Relaxed structures: P6/mmm BaAg5(10-10) on Pm-3m PrMg(100)

6 cells of BaAg5(10-10) on 10 of PrMg(100), with [0001] along [012]; the film is strained by +0.1% and −3.7% in the plane and +2.8% along its normal. The learned potential PET-MAD placed the film on the substrate, for up to three pairs of terminations. DFT then relaxed up to 6 Å on each side of the interface, with the rest of the substrate held and the rest of the film rigid, and the same atoms of each slab alone.

The interface (90 Ag, 18 Ba, 30 Mg and 30 Pr atoms), relaxed in r2SCAN+rVV10:
168
Lattice="3.9095 7.8189 0 -15.6378 7.8189 0 0 0 40.32" pbc="T T F"
Mg -1.953 1.947 7.321
Mg -9.771 5.856 7.321
Mg -5.862 5.856 7.321
Mg -1.953 5.856 7.321
Mg 1.957 5.856 7.321
Mg -13.681 9.766 7.321
Mg -9.772 9.766 7.321
Mg -5.862 9.766 7.321
Mg -1.953 9.766 7.321
Mg -9.771 13.675 7.321
Pr -3.909 3.906 9.355
Pr 0 3.906 9.355
Pr -11.728 7.815 9.355
Pr -7.819 7.815 9.355
Pr -3.909 7.815 9.355
Pr 0 7.815 9.355
Pr -11.728 11.725 9.355
Pr -7.819 11.725 9.355
Pr -3.909 11.725 9.355
Pr -11.728 15.634 9.355
Mg -1.954 1.95 11.374
Mg -9.773 5.86 11.374
Mg -5.864 5.86 11.374
Mg -1.954 5.86 11.374
Mg 1.955 5.86 11.374
Mg -13.682 9.769 11.374
Mg -9.773 9.769 11.374
Mg -5.863 9.769 11.374
Mg -1.954 9.769 11.374
Mg -9.773 13.678 11.374
Pr -3.891 7.82 13.247
Pr -11.738 7.865 13.227
Pr -3.908 3.909 13.343
Pr -7.805 7.807 13.276
Pr -0.003 7.851 13.285
Pr -11.733 11.725 13.312
Pr -7.813 11.723 13.346
Pr -3.902 11.694 13.287
Pr -11.727 15.604 13.262
Pr 0.021 3.846 13.354
Mg -9.851 6.011 15.125
Mg -1.843 5.888 15.2
Mg -5.856 5.997 15.174
Mg 1.858 5.979 15.181
Mg -9.704 9.655 15.175
Mg -9.695 13.803 15.195
Mg -1.908 1.805 15.285
Mg -13.698 9.584 15.262
Mg -1.958 9.646 15.257
Mg -5.91 9.681 15.269
Pr -7.877 4.11 16.785
Pr -11.709 11.716 16.801
Pr -3.922 3.8 16.97
Pr -3.889 7.707 17.122
Pr 0.129 3.846 17.227
Pr -7.87 11.746 17.237
Pr -11.617 7.774 17.278
Pr -11.746 15.52 17.296
Pr -7.872 7.882 17.466
Pr 0.014 7.793 17.564
Ag -2.271 9.854 18.311
Ag -5.854 5.814 18.362
Ag -5.46 10.185 18.549
Ag -13.343 9.857 18.556
Ag -10.132 13.338 18.809
Ag -1.799 1.906 18.938
Ag -9.69 5.595 19.044
Ag -2.161 4.68 19.14
Ag -10.198 10.409 19.174
Ag -12.765 12.377 19.665
Ag -7.357 4.16 19.919
Ag 0.261 5.679 19.932
Ag -2.209 7.214 19.863
Ag -4.211 2.813 20.04
Ag -12.14 6.938 20.129
Ag -5.075 8.031 20.1
Ag -7.556 9.457 20.078
Ag -14.593 8.075 20.18
Ag 2.42 7.227 20.286
Ag 0.439 2.968 20.499
Ag -8.009 12.081 20.516
Ag -9.774 8.041 20.565
Ag -4.49 5.444 20.707
Ag -2.793 9.555 20.984
Ba -12.394 9.628 22.225
Ag 1.582 4.931 22.341
Ba -7.296 6.723 22.294
Ba -10.552 13.354 22.336
Ag -0.395 1.007 22.424
Ba -1.949 4.284 22.43
Ag -10.828 6.185 22.436
Ba -0.005 8.216 22.373
Ag -8.93 10.121 22.409
Ba -5.44 10.758 22.365
Ag -5.608 3.655 22.486
Ag -3.653 7.45 22.488
Ag 0.569 2.95 24.13
Ag -4.644 5.557 24.13
Ag 2.524 6.86 24.13
Ag -9.856 8.163 24.13
Ag -2.689 9.466 24.13
Ag -7.902 12.072 24.13
Ag -1.712 1.648 24.994
Ag -4.319 2.953 24.997
Ag -6.925 4.255 24.994
Ag -9.531 5.559 24.997
Ag 0.243 5.558 24.994
Ag -12.137 6.861 24.994
Ag -2.364 6.862 24.997
Ag -14.744 8.165 24.997
Ag -4.97 8.164 24.994
Ag -7.577 9.469 24.997
Ag -10.183 10.77 24.994
Ag -12.789 12.075 24.997
Ag -2.038 4.253 25.86
Ag -7.25 6.86 25.86
Ag -0.083 8.163 25.86
Ag -12.463 9.466 25.86
Ag -5.295 10.769 25.86
Ag -10.508 13.375 25.86
Ag -3.015 2.299 27.589
Ba 0.569 2.953 27.59
Ag -8.227 4.905 27.589
Ba -4.644 5.559 27.59
Ag -1.06 6.209 27.589
Ba 2.524 6.862 27.59
Ag -13.44 7.512 27.589
Ba -9.856 8.165 27.59
Ag -6.273 8.815 27.589
Ba -2.689 9.468 27.59
Ag -11.485 11.421 27.589
Ba -7.901 12.075 27.59
Ag -2.038 4.252 29.323
Ag -7.25 6.859 29.323
Ag -0.083 8.162 29.323
Ag -12.463 9.465 29.323
Ag -5.295 10.768 29.323
Ag -10.508 13.374 29.323
Ag -1.728 1.655 30.175
Ag -4.3 2.942 30.17
Ag -6.941 4.261 30.175
Ag -9.513 5.548 30.17
Ag 0.226 5.565 30.175
Ag -12.153 6.868 30.175
Ag -2.346 6.851 30.17
Ag -14.726 8.154 30.17
Ag -4.986 8.171 30.175
Ag -7.558 9.457 30.17
Ag -10.199 10.777 30.175
Ag -12.771 12.064 30.17
Ag 0.571 2.949 30.964
Ag -4.642 5.555 30.964
Ag 2.526 6.858 30.964
Ag -9.854 8.161 30.964
Ag -2.687 9.465 30.964
Ag -7.9 12.071 30.964
Ag -0.407 0.996 32.674
Ag -5.619 3.602 32.674
Ag 1.548 4.905 32.674
Ag -10.832 6.208 32.674
Ag -3.664 7.511 32.674
Ag -8.877 10.118 32.674
Ba -2.028 4.259 32.802
Ba -7.241 6.865 32.802
Ba -0.074 8.168 32.802
Ba -12.453 9.471 32.802
Ba -5.286 10.774 32.802
Ba -10.499 13.381 32.802

The strained slab of P6/mmm BaAg5(10-10) alone (90 Ag and 18 Ba atoms), relaxed in r2SCAN+rVV10:
108
Lattice="3.9095 7.8189 0 -15.6378 7.8189 0 0 0 26.88" pbc="T T F"
Ag -2.048 4.278 6.596
Ag -7.257 6.882 6.597
Ag -0.064 8.172 6.599
Ag -12.467 9.487 6.6
Ag -5.28 10.78 6.598
Ag -10.495 13.387 6.596
Ag -1.735 1.689 7.41
Ag -4.285 2.942 7.41
Ag -6.949 4.293 7.41
Ag -9.498 5.55 7.411
Ag 0.211 5.579 7.41
Ag -12.162 6.897 7.409
Ag -2.323 6.868 7.411
Ag -14.71 8.156 7.409
Ag -5.001 8.188 7.41
Ag -7.536 9.473 7.411
Ag -10.213 10.796 7.412
Ag -12.749 12.079 7.412
Ag 0.583 2.961 8.059
Ag -4.63 5.568 8.055
Ag 2.517 6.881 8.052
Ag -9.845 8.175 8.053
Ag -2.695 9.487 8.056
Ag -7.905 12.092 8.058
Ag -0.406 1.011 9.892
Ag -5.617 3.618 9.892
Ba -2.03 4.272 9.869
Ag 1.551 4.922 9.892
Ag -10.829 6.224 9.892
Ba -7.244 6.876 9.87
Ag -3.662 7.527 9.892
Ba -0.08 8.184 9.87
Ba -12.456 9.481 9.871
Ag -8.876 10.133 9.892
Ba -5.294 10.787 9.87
Ba -10.507 13.395 9.869
Ag 0.572 2.966 11.61
Ag -4.641 5.573 11.61
Ag 2.526 6.876 11.61
Ag -9.854 8.179 11.61
Ag -2.686 9.482 11.61
Ag -7.899 12.088 11.61
Ag -1.709 1.664 12.473
Ag -4.316 2.969 12.477
Ag -6.922 4.271 12.473
Ag -9.529 5.575 12.477
Ag 0.245 5.574 12.473
Ag -12.134 6.877 12.473
Ag -2.361 6.878 12.477
Ag -14.741 8.181 12.477
Ag -4.967 8.18 12.473
Ag -7.574 9.485 12.477
Ag -10.18 10.786 12.473
Ag -12.787 12.091 12.477
Ag -2.035 4.269 13.34
Ag -7.247 6.876 13.34
Ag -0.08 8.179 13.34
Ag -12.46 9.482 13.34
Ag -5.293 10.785 13.34
Ag -10.505 13.392 13.34
Ag -3.012 2.315 15.069
Ba 0.572 2.969 15.069
Ag -8.225 4.922 15.069
Ba -4.641 5.575 15.069
Ag -1.057 6.225 15.069
Ba 2.526 6.878 15.069
Ag -13.437 7.528 15.069
Ba -9.853 8.181 15.069
Ag -6.27 8.831 15.069
Ba -2.686 9.485 15.069
Ag -11.483 11.437 15.069
Ba -7.899 12.091 15.069
Ag -2.035 4.269 16.803
Ag -7.247 6.875 16.803
Ag -0.08 8.178 16.803
Ag -12.46 9.481 16.803
Ag -5.293 10.784 16.803
Ag -10.505 13.391 16.803
Ag -4.298 2.958 17.65
Ag -9.51 5.564 17.65
Ag -2.343 6.867 17.65
Ag -14.723 8.17 17.65
Ag -7.556 9.473 17.65
Ag -12.768 12.08 17.65
Ag -1.726 1.671 17.655
Ag -6.938 4.278 17.655
Ag 0.229 5.581 17.655
Ag -12.151 6.884 17.655
Ag -4.984 8.187 17.655
Ag -10.196 10.793 17.655
Ag 0.574 2.965 18.444
Ag -4.639 5.571 18.444
Ag 2.528 6.874 18.444
Ag -9.851 8.178 18.444
Ag -2.684 9.481 18.444
Ag -7.897 12.087 18.444
Ag -0.404 1.012 20.154
Ag -5.617 3.618 20.154
Ag 1.551 4.921 20.154
Ag -10.829 6.224 20.154
Ag -3.662 7.527 20.154
Ag -8.874 10.134 20.154
Ba -2.026 4.275 20.282
Ba -7.238 6.881 20.282
Ba -0.071 8.184 20.282
Ba -12.451 9.487 20.282
Ba -5.283 10.79 20.282
Ba -10.496 13.397 20.282

The interface (90 Ag, 18 Ba, 30 Mg and 30 Pr atoms), relaxed in r2SCAN+rVV10:
168
Lattice="3.9095 7.8189 0 -15.6378 7.8189 0 0 0 38.4" pbc="T T F"
Pr -3.913 3.908 6.892
Pr -0.004 3.908 6.892
Pr -11.732 7.817 6.892
Pr -7.823 7.817 6.892
Pr -3.913 7.817 6.892
Pr -0.004 7.817 6.892
Pr 3.906 7.817 6.892
Pr -11.732 11.727 6.892
Pr -7.823 11.727 6.892
Pr -3.913 11.727 6.892
Mg -1.956 1.954 8.773
Mg -9.775 5.864 8.773
Mg -5.865 5.864 8.773
Mg -1.956 5.864 8.773
Mg 1.954 5.864 8.773
Mg -13.684 9.773 8.773
Mg -9.775 9.773 8.773
Mg -5.865 9.773 8.773
Mg -1.956 9.773 8.773
Mg -9.775 13.683 8.773
Pr -0.004 0.001 10.777
Pr -7.823 3.911 10.777
Pr -3.913 3.911 10.777
Pr -0.004 3.911 10.777
Pr -11.732 7.82 10.777
Pr -7.823 7.82 10.777
Pr -3.913 7.82 10.777
Pr -0.004 7.82 10.777
Pr -11.732 11.729 10.777
Pr -7.823 11.729 10.777
Mg -9.684 6.092 12.669
Mg -2.023 6.074 12.706
Mg -5.962 9.543 12.73
Mg -13.623 9.564 12.702
Mg -2.038 1.707 12.807
Mg -5.927 6.04 12.786
Mg 2.028 6.09 12.784
Mg -1.899 9.501 12.838
Mg -9.721 9.608 12.78
Mg -9.854 13.954 12.772
Pr -11.72 11.703 14.224
Pr -0.023 3.893 14.327
Pr -3.908 3.971 14.269
Pr -4.035 11.555 14.311
Pr -7.717 11.967 14.278
Pr -0.066 7.476 14.946
Pr -7.87 7.806 14.894
Pr 0.107 0.337 15.014
Pr -11.65 7.612 15.108
Pr -4.03 7.919 15.179
Mg 2.158 5.505 16.302
Mg -9.548 10.494 16.286
Mg -2.286 2.221 16.386
Mg -6.137 5.149 16.352
Mg -1.46 9.884 16.422
Mg -6.361 10.273 16.672
Mg -10.396 13.501 16.657
Mg -2.293 5.324 16.827
Mg -9.232 5.432 16.854
Mg -13 10.215 16.901
Ag 0.11 3.744 17.385
Ag -3.761 10.634 17.396
Ag -7.977 12.651 17.437
Ag 2.112 7.735 17.767
Ag -10.389 8.72 17.891
Ag -4.744 6.43 18.054
Ag -2.511 7.919 18.14
Ag -12.82 7.542 18.262
Ag -4.547 3.718 18.421
Ag -0.155 6.293 18.523
Ag 0.492 1.229 18.559
Ag -10.69 11.528 18.64
Ag -5.354 8.888 18.84
Ag -8.173 10.255 18.84
Ag 2.295 4.904 18.88
Ag -1.913 2.601 18.991
Ag -7.074 4.989 18.959
Ag -7.797 7.582 19.026
Ag -10.33 6.38 19.15
Ag -0.296 8.946 19.317
Ag -5.725 11.572 19.392
Ag -11.106 14.21 19.423
Ag -2.537 5.254 19.634
Ag -12.805 10.092 19.678
Ba -3.06 10.206 21.102
Ag -3.493 3.119 21.247
Ba 0.162 3.791 21.234
Ag -1.379 7.086 21.213
Ag -6.715 9.589 21.23
Ba -8.452 12.795 21.207
Ag -8.633 5.7 21.259
Ba -5.124 6.397 21.334
Ba 2.096 7.685 21.258
Ag -13.941 8.243 21.256
Ba -10.239 8.928 21.31
Ag -11.909 12.222 21.276
Ag -2.47 5.053 22.985
Ag -7.682 7.66 22.985
Ag -0.515 8.963 22.985
Ag -12.895 10.266 22.985
Ag -5.728 11.569 22.985
Ag -10.94 14.175 22.985
Ag 0.462 1.145 23.848
Ag -4.751 3.751 23.848
Ag 2.417 5.054 23.848
Ag -9.963 6.358 23.848
Ag -2.796 7.661 23.848
Ag -8.009 10.267 23.848
Ag -2.145 2.45 23.852
Ag -7.357 5.056 23.852
Ag -0.19 6.359 23.852
Ag -12.57 7.662 23.852
Ag -5.403 8.965 23.852
Ag -10.615 11.572 23.852
Ag 0.136 3.75 24.715
Ag -5.076 6.356 24.715
Ag 2.091 7.66 24.715
Ag -10.289 8.963 24.715
Ag -3.121 10.266 24.715
Ag -8.334 12.872 24.715
Ag -0.841 1.796 26.444
Ag -6.053 4.402 26.444
Ba -2.47 5.056 26.444
Ag 1.114 5.705 26.444
Ag -11.266 7.009 26.444
Ba -7.682 7.662 26.444
Ag -4.099 8.312 26.444
Ba -0.515 8.965 26.444
Ba -12.895 10.268 26.444
Ag -9.311 10.918 26.444
Ba -5.727 11.571 26.444
Ba -10.94 14.178 26.444
Ag 0.136 3.749 28.178
Ag -5.076 6.355 28.178
Ag 2.091 7.659 28.178
Ag -10.289 8.962 28.178
Ag -3.122 10.265 28.178
Ag -8.334 12.871 28.178
Ag 0.446 1.152 29.03
Ag -2.126 2.438 29.025
Ag -4.767 3.758 29.03
Ag -7.339 5.045 29.025
Ag 2.4 5.061 29.03
Ag -0.172 6.348 29.025
Ag -9.979 6.364 29.03
Ag -12.552 7.651 29.025
Ag -2.812 7.668 29.03
Ag -5.384 8.954 29.025
Ag -8.025 10.274 29.03
Ag -10.597 11.56 29.025
Ag -2.468 5.052 29.819
Ag -7.68 7.658 29.819
Ag -0.513 8.961 29.819
Ag -12.893 10.264 29.819
Ag -5.725 11.568 29.819
Ag -10.938 14.174 29.819
Ag -3.445 3.099 31.528
Ag -8.658 5.705 31.528
Ag -1.49 7.008 31.528
Ag -13.87 8.311 31.528
Ag -6.703 9.614 31.528
Ag -11.916 12.221 31.528
Ba 0.146 3.755 31.657
Ba -5.067 6.362 31.657
Ba 2.1 7.665 31.657
Ba -10.279 8.968 31.657
Ba -3.112 10.271 31.657
Ba -8.325 12.877 31.657

The interface (90 Ag, 18 Ba, 30 Mg and 30 Pr atoms), relaxed in r2SCAN+rVV10:
168
Lattice="3.9095 7.8189 0 -15.6378 7.8189 0 0 0 40.32" pbc="T T F"
Pr -3.913 3.908 7.434
Pr -0.004 3.908 7.434
Pr -11.732 7.817 7.434
Pr -7.823 7.817 7.434
Pr -3.913 7.817 7.434
Pr -0.004 7.817 7.434
Pr 3.906 7.817 7.434
Pr -11.732 11.727 7.434
Pr -7.823 11.727 7.434
Pr -3.913 11.727 7.434
Mg -1.956 1.954 9.316
Mg -9.775 5.864 9.316
Mg -5.865 5.864 9.316
Mg -1.956 5.864 9.316
Mg 1.954 5.864 9.316
Mg -13.684 9.773 9.316
Mg -9.775 9.773 9.316
Mg -5.865 9.773 9.316
Mg -1.956 9.773 9.316
Mg -9.775 13.683 9.316
Pr -0.004 0.001 11.32
Pr -7.823 3.911 11.32
Pr -3.913 3.911 11.32
Pr -0.004 3.911 11.32
Pr -11.732 7.82 11.32
Pr -7.823 7.82 11.32
Pr -3.913 7.82 11.32
Pr -0.004 7.82 11.32
Pr -11.732 11.729 11.32
Pr -7.823 11.729 11.32
Mg -9.863 5.839 13.214
Mg -5.789 5.911 13.236
Mg 1.938 5.901 13.232
Mg -13.656 9.789 13.243
Mg -9.827 9.757 13.193
Mg -2.057 9.803 13.22
Mg -9.744 13.634 13.151
Mg -1.918 1.97 13.266
Mg -1.992 5.886 13.326
Mg -5.831 9.752 13.292
Pr 0.074 3.891 15.029
Pr -11.813 7.767 15.011
Pr -7.884 4.095 15.095
Pr -7.863 7.774 15.102
Pr -0.021 7.991 15.112
Pr -3.991 3.863 15.21
Pr -7.919 11.569 15.186
Pr -11.626 11.831 15.191
Pr -11.692 15.524 15.154
Pr -3.889 7.864 15.364
Mg -1.706 5.821 16.863
Mg -13.551 9.786 16.857
Mg -1.8 2.023 17.048
Mg -10.01 5.963 17.038
Mg -5.899 9.749 17.047
Mg 1.76 6.013 17.217
Mg -10.227 9.346 17.31
Mg -5.743 5.914 17.425
Mg -9.379 13.686 17.401
Mg -2.637 10.249 17.532
Ag 0.208 3.636 18.152
Ag -8.426 11.191 18.295
Ag -4.223 8.095 18.863
Ag -11.409 7.235 19.212
Ba -15.038 8.115 19.548
Ba -0.554 8.441 19.52
Ag -6.147 4.248 19.59
Ba -7.823 7.892 19.613
Ba -11.899 11.628 19.577
Ba -2.819 4.59 19.755
Ag 1.003 5.649 19.817
Ba -5.569 11.773 19.82
Ag -8.773 12.861 20.699
Ag 0.083 3.434 21.129
Ag -5.288 6.366 21.117
Ag -3.179 9.938 21.051
Ag -10.542 8.954 21.286
Ag 1.968 7.527 21.521
Ag -8.122 10.295 22.011
Ag -10.181 6.278 22.118
Ag -12.711 7.447 22.113
Ag -2.328 2.331 22.233
Ag -5 3.614 22.181
Ag -7.457 4.957 22.231
Ag -0.444 6.129 22.222
Ag -3.019 7.472 22.163
Ag -5.53 8.918 22.161
Ag 2.105 4.92 22.398
Ag -10.564 11.458 22.462
Ag 0.185 1.137 22.556
Ag -12.975 10.097 22.781
Ag -11.155 14.071 22.792
Ag -7.883 7.605 22.985
Ag -0.717 8.813 22.98
Ag -2.726 4.922 23.092
Ag -5.889 11.486 23.095
Ag -3.63 2.974 24.756
Ba -0.046 3.627 24.757
Ag -8.842 5.58 24.756
Ba -5.258 6.234 24.757
Ag -1.675 6.883 24.756
Ba 1.909 7.537 24.757
Ag -14.055 8.187 24.756
Ba -10.471 8.84 24.757
Ag -6.887 9.49 24.756
Ba -3.304 10.143 24.757
Ag -12.1 12.096 24.756
Ba -8.516 12.749 24.757
Ag -2.652 4.928 26.485
Ag -7.865 7.535 26.485
Ag -0.697 8.838 26.485
Ag -13.077 10.141 26.485
Ag -5.91 11.444 26.485
Ag -11.123 14.05 26.485
Ag 0.28 1.02 27.348
Ag -4.933 3.626 27.348
Ag 2.234 4.929 27.348
Ag -10.146 6.232 27.348
Ag -2.978 7.536 27.348
Ag -8.191 10.142 27.348
Ag -2.327 2.324 27.352
Ag -7.54 4.931 27.352
Ag -0.372 6.234 27.352
Ag -12.752 7.537 27.352
Ag -5.585 8.84 27.352
Ag -10.798 11.446 27.352
Ag -0.046 3.625 28.215
Ag -5.258 6.231 28.215
Ag 1.909 7.534 28.215
Ag -10.471 8.838 28.215
Ag -3.304 10.141 28.215
Ag -8.516 12.747 28.215
Ag -1.02 1.67 29.923
Ag -6.232 4.276 29.923
Ba -2.649 4.931 29.934
Ag 0.935 5.579 29.923
Ag -11.445 6.882 29.923
Ba -7.862 7.537 29.934
Ag -4.278 8.186 29.923
Ba -0.694 8.841 29.934
Ba -13.074 10.144 29.934
Ag -9.49 10.792 29.923
Ba -5.907 11.447 29.934
Ba -11.12 14.053 29.934
Ag -0.044 3.624 31.741
Ag -5.257 6.231 31.741
Ag 1.911 7.534 31.741
Ag -10.469 8.837 31.741
Ag -3.302 10.14 31.741
Ag -8.514 12.746 31.741
Ag 0.315 1.005 32.402
Ag -2.353 2.337 32.404
Ag -4.897 3.612 32.402
Ag -7.566 4.944 32.404
Ag 2.27 4.915 32.402
Ag -10.11 6.218 32.402
Ag -0.399 6.247 32.404
Ag -12.779 7.55 32.404
Ag -2.942 7.521 32.402
Ag -5.611 8.853 32.404
Ag -8.155 10.127 32.402
Ag -10.824 11.459 32.404
Ag -2.651 4.928 33.225
Ag -7.863 7.535 33.225
Ag -0.696 8.838 33.225
Ag -13.076 10.141 33.225
Ag -5.908 11.444 33.225
Ag -11.121 14.05 33.225

The strained slab of P6/mmm BaAg5(10-10) alone (90 Ag and 18 Ba atoms), relaxed in r2SCAN+rVV10:
108
Lattice="3.9095 7.8189 0 -15.6378 7.8189 0 0 0 26.88" pbc="T T F"
Ba -2.647 5.244 6.575
Ba -7.86 7.851 6.575
Ba -0.692 9.154 6.575
Ba -13.072 10.457 6.575
Ba -5.905 11.76 6.575
Ba -11.117 14.366 6.575
Ag -1.021 1.985 6.699
Ag -6.233 4.591 6.699
Ag 0.934 5.894 6.699
Ag -11.446 7.198 6.699
Ag -4.279 8.501 6.699
Ag -9.491 11.107 6.699
Ag -0.043 3.939 8.412
Ag -5.255 6.545 8.412
Ag 1.912 7.848 8.412
Ag -10.468 9.151 8.412
Ag -3.3 10.455 8.412
Ag -8.513 13.061 8.412
Ag 0.302 1.323 9.192
Ag -2.343 2.646 9.192
Ag -4.911 3.929 9.192
Ag 2.256 5.233 9.192
Ag -7.555 5.252 9.192
Ag -10.123 6.536 9.192
Ag -0.388 6.555 9.192
Ag -2.956 7.839 9.192
Ag -12.768 7.858 9.192
Ag -5.601 9.161 9.192
Ag -8.169 10.445 9.192
Ag -10.813 11.768 9.192
Ag -2.65 5.242 10.071
Ag -7.862 7.849 10.071
Ag -0.695 9.152 10.071
Ag -13.075 10.455 10.071
Ag -5.908 11.758 10.071
Ag -11.12 14.364 10.071
Ag -3.627 3.288 11.813
Ba -0.044 3.941 11.813
Ag -8.84 5.894 11.813
Ba -5.256 6.548 11.813
Ag -1.673 7.197 11.813
Ba 1.911 7.851 11.813
Ag -14.053 8.5 11.813
Ba -10.469 9.154 11.813
Ag -6.885 9.803 11.813
Ba -3.301 10.457 11.813
Ag -12.098 12.41 11.813
Ba -8.514 13.063 11.813
Ag -2.65 5.242 13.541
Ag -7.863 7.848 13.541
Ag -0.695 9.151 13.541
Ag -13.075 10.455 13.541
Ag -5.908 11.758 13.541
Ag -11.12 14.364 13.541
Ag 0.282 1.334 14.405
Ag -2.325 2.638 14.409
Ag -4.931 3.94 14.405
Ag -7.538 5.244 14.409
Ag 2.236 5.243 14.405
Ag -10.144 6.546 14.405
Ag -0.37 6.548 14.409
Ag -2.976 7.849 14.405
Ag -12.75 7.851 14.409
Ag -5.583 9.154 14.409
Ag -8.189 10.456 14.405
Ag -10.796 11.76 14.409
Ag -0.044 3.939 15.272
Ag -5.256 6.545 15.272
Ag 1.911 7.848 15.272
Ag -10.469 9.151 15.272
Ag -3.302 10.455 15.272
Ag -8.514 13.061 15.272
Ag -1.018 1.984 16.979
Ag -6.231 4.59 16.979
Ba -2.647 5.245 16.99
Ag 0.937 5.893 16.979
Ag -11.443 7.196 16.979
Ba -7.86 7.851 16.99
Ag -4.276 8.499 16.979
Ba -0.692 9.154 16.99
Ba -13.072 10.457 16.99
Ag -9.488 11.106 16.979
Ba -5.905 11.761 16.99
Ba -11.118 14.367 16.99
Ag -0.042 3.938 18.797
Ag -5.255 6.545 18.797
Ag 1.913 7.848 18.797
Ag -10.467 9.151 18.797
Ag -3.3 10.454 18.797
Ag -8.512 13.06 18.797
Ag 0.317 1.319 19.459
Ag -2.352 2.651 19.46
Ag -4.895 3.925 19.459
Ag 2.272 5.229 19.459
Ag -7.564 5.257 19.46
Ag -10.108 6.532 19.459
Ag -0.397 6.561 19.46
Ag -2.94 7.835 19.459
Ag -12.777 7.864 19.46
Ag -5.609 9.167 19.46
Ag -8.153 10.441 19.459
Ag -10.822 11.773 19.46
Ag -2.648 5.242 20.281
Ag -7.861 7.849 20.281
Ag -0.694 9.152 20.281
Ag -13.074 10.455 20.281
Ag -5.906 11.758 20.281
Ag -11.119 14.364 20.281
